Relaxed point defects in Ca3Pd2Bi3 (Cmcm)

Each is one defect in a periodic cell, named by the atoms that it adds and removes. Nearby atoms may have rearranged, and its site needn't be the most stable one. Unless it was free, the lattice is the bulk crystal's, which may come from another functional.

One Pd vacancy (Bi24Ca24Pd15), relaxed in r2SCAN+rVV10:
63
Lattice="-9.3076 0 0 0 11.3372 0 0 22.6744 -15.7383" pbc="T T T"
Bi -4.654 24.129 -15.195
Bi 0 24.135 -15.188
Bi -6.981 29.793 -15.188
Bi -2.327 29.793 -15.188
Ca -6.984 21.736 -14.002
Ca -2.323 21.736 -14.002
Pd -6.979 24.966 -14.012
Pd -2.329 24.966 -14.012
Ca -4.654 27.395 -13.985
Ca 0 27.394 -13.977
Pd 0 30.628 -14.027
Pd -4.654 30.653 -14.044
Ca -6.963 18.628 -11.81
Ca -2.344 18.628 -11.81
Bi -4.654 20.99 -11.804
Bi 0 20.955 -11.789
Ca -4.654 24.309 -11.793
Ca 0 24.296 -11.779
Bi -6.966 26.642 -11.771
Bi -2.342 26.642 -11.771
Ca 0 16.081 -9.631
Pd -4.654 19.348 -9.565
Ca -6.988 21.739 -9.606
Ca -2.32 21.739 -9.606
Pd -6.995 13.691 -9.486
Pd -2.313 13.691 -9.486
Ca -4.654 16.019 -9.48
Pd 0 19.302 -9.534
Bi -4.654 12.786 -8.431
Bi 0 12.771 -8.405
Bi -6.962 18.414 -8.447
Bi -2.345 18.414 -8.447
Bi -4.654 21.215 -7.32
Bi 0 21.211 -7.331
Bi -7.152 15.572 -7.174
Bi -2.155 15.572 -7.174
Pd -4.654 14.733 -6.299
Pd -6.984 9.007 -6.202
Pd -2.323 9.007 -6.202
Ca -6.972 12.264 -6.153
Ca -2.335 12.264 -6.153
Ca 0 18.021 -6.164
Ca -4.654 17.917 -6.142
Bi -4.654 13.02 -3.975
Bi 0 13.094 -4.023
Bi -6.988 7.357 -3.94
Bi -2.32 7.357 -3.94
Ca -4.654 9.697 -3.943
Ca 0 9.737 -3.922
Ca -6.907 15.371 -3.883
Ca -2.401 15.371 -3.883
Ca -7.019 12.267 -1.777
Ca -2.289 12.267 -1.777
Pd -4.654 3.348 -1.704
Pd 0 3.378 -1.728
Ca -4.654 6.613 -1.727
Ca 0 6.593 -1.742
Pd -6.984 9.031 -1.702
Pd -2.324 9.031 -1.702
Bi -4.654 9.877 -0.556
Bi -6.982 4.19 -0.53
Bi -2.326 4.19 -0.53
Bi 0 9.859 -0.528

One Ca vacancy (Bi24Ca23Pd16), relaxed in r2SCAN+rVV10:
63
Lattice="-9.3076 0 0 0 11.3372 0 0 22.6744 -15.7383" pbc="T T T"
Bi -4.654 24.113 -15.234
Bi 0 24.236 -15.157
Bi -7.03 29.777 -15.141
Bi -2.277 29.777 -15.141
Pd -4.654 30.635 -14.102
Pd 0 30.93 -14.127
Ca -6.982 21.75 -14.008
Ca -2.325 21.75 -14.008
Pd -6.927 24.932 -14.027
Pd -2.381 24.932 -14.027
Ca -4.654 27.402 -13.991
Ca -7.053 18.623 -11.822
Ca -2.254 18.623 -11.822
Bi -4.654 20.94 -11.828
Bi 0 21.051 -11.783
Ca -4.654 24.313 -11.813
Ca 0 24.381 -11.837
Bi -7.009 26.645 -11.838
Bi -2.299 26.645 -11.838
Ca -4.654 16.071 -9.645
Ca 0 16.068 -9.625
Pd -4.654 19.314 -9.567
Pd 0 19.323 -9.581
Ca -6.966 21.744 -9.62
Ca -2.341 21.744 -9.62
Pd -6.977 25.01 -9.568
Pd -2.331 25.01 -9.568
Bi -4.654 12.791 -8.434
Bi 0 12.794 -8.428
Bi -6.983 18.464 -8.424
Bi -2.325 18.464 -8.424
Bi -6.979 15.553 -7.316
Bi -2.329 15.553 -7.316
Bi -4.654 21.211 -7.312
Bi 0 21.214 -7.328
Pd -6.985 9.014 -6.165
Pd -2.323 9.014 -6.165
Pd -4.654 14.671 -6.182
Pd 0 14.693 -6.184
Ca -6.973 12.269 -6.135
Ca -2.335 12.269 -6.135
Ca -4.654 17.94 -6.129
Ca 0 17.935 -6.126
Ca 0 9.681 -3.955
Bi 0 13.002 -3.962
Bi -6.986 7.345 -3.918
Bi -2.322 7.345 -3.918
Ca -4.654 9.686 -3.933
Bi -4.654 13.043 -3.912
Ca -6.989 15.371 -3.908
Ca -2.319 15.371 -3.908
Pd 0 3.316 -1.734
Pd -4.654 3.41 -1.661
Ca -4.654 6.59 -1.703
Ca 0 6.588 -1.665
Ca -6.994 12.287 -1.738
Ca -2.314 12.287 -1.738
Pd -6.98 8.972 -1.649
Pd -2.328 8.972 -1.649
Bi -4.654 9.853 -0.557
Bi 0 10.009 -0.643
Bi -7.032 4.204 -0.475
Bi -2.276 4.204 -0.475

One Bi vacancy (Bi23Ca24Pd16), relaxed in r2SCAN+rVV10:
63
Lattice="-9.3076 0 0 0 11.3372 0 0 22.6744 -15.7383" pbc="T T T"
Bi -4.654 24.062 -15.176
Bi -6.992 29.745 -15.161
Bi -2.316 29.745 -15.161
Pd -4.654 30.638 -14.075
Pd 0 30.746 -14.129
Ca -6.969 21.701 -14.034
Ca -2.338 21.701 -14.034
Pd -6.925 25.03 -14.047
Pd -2.382 25.03 -14.047
Ca 0 27.348 -14.049
Ca -4.654 27.381 -14.031
Ca -6.996 18.631 -11.808
Ca -2.312 18.631 -11.808
Bi -4.654 20.953 -11.816
Bi 0 21.002 -11.843
Ca -4.654 24.301 -11.811
Ca 0 24.305 -11.842
Bi -7.003 26.642 -11.8
Bi -2.304 26.642 -11.8
Ca -4.654 16.054 -9.615
Ca 0 16.058 -9.594
Pd -4.654 19.283 -9.574
Pd 0 19.333 -9.588
Ca -6.982 21.734 -9.619
Ca -2.326 21.734 -9.619
Pd -6.983 24.967 -9.562
Pd -2.324 24.967 -9.562
Bi -4.654 12.79 -8.413
Bi 0 12.78 -8.417
Bi -6.989 18.463 -8.416
Bi -2.318 18.463 -8.416
Bi -6.975 15.542 -7.319
Bi -2.333 15.542 -7.319
Bi -4.654 21.204 -7.331
Bi 0 21.208 -7.313
Pd -6.978 9.032 -6.158
Pd -2.33 9.032 -6.158
Pd 0 14.702 -6.178
Ca -6.972 12.266 -6.127
Ca -2.336 12.266 -6.127
Pd -4.654 14.696 -6.14
Ca -4.654 17.947 -6.126
Ca 0 17.939 -6.105
Bi -6.974 7.372 -3.91
Bi -2.334 7.372 -3.91
Ca -4.654 9.705 -3.925
Ca 0 9.713 -3.892
Bi -4.654 13.022 -3.895
Bi 0 13.011 -3.947
Ca -6.965 15.378 -3.938
Ca -2.342 15.378 -3.938
Pd 0 3.525 -1.914
Ca -4.654 6.554 -1.697
Ca 0 6.739 -1.687
Ca -7.04 12.313 -1.67
Ca -2.268 12.313 -1.67
Pd -4.654 3.364 -1.645
Pd -7.039 8.975 -1.618
Pd -2.269 8.975 -1.618
Bi -7.048 4.122 -0.559
Bi -2.259 4.122 -0.559
Bi -4.654 9.849 -0.614
Bi 0 10.2 -0.558
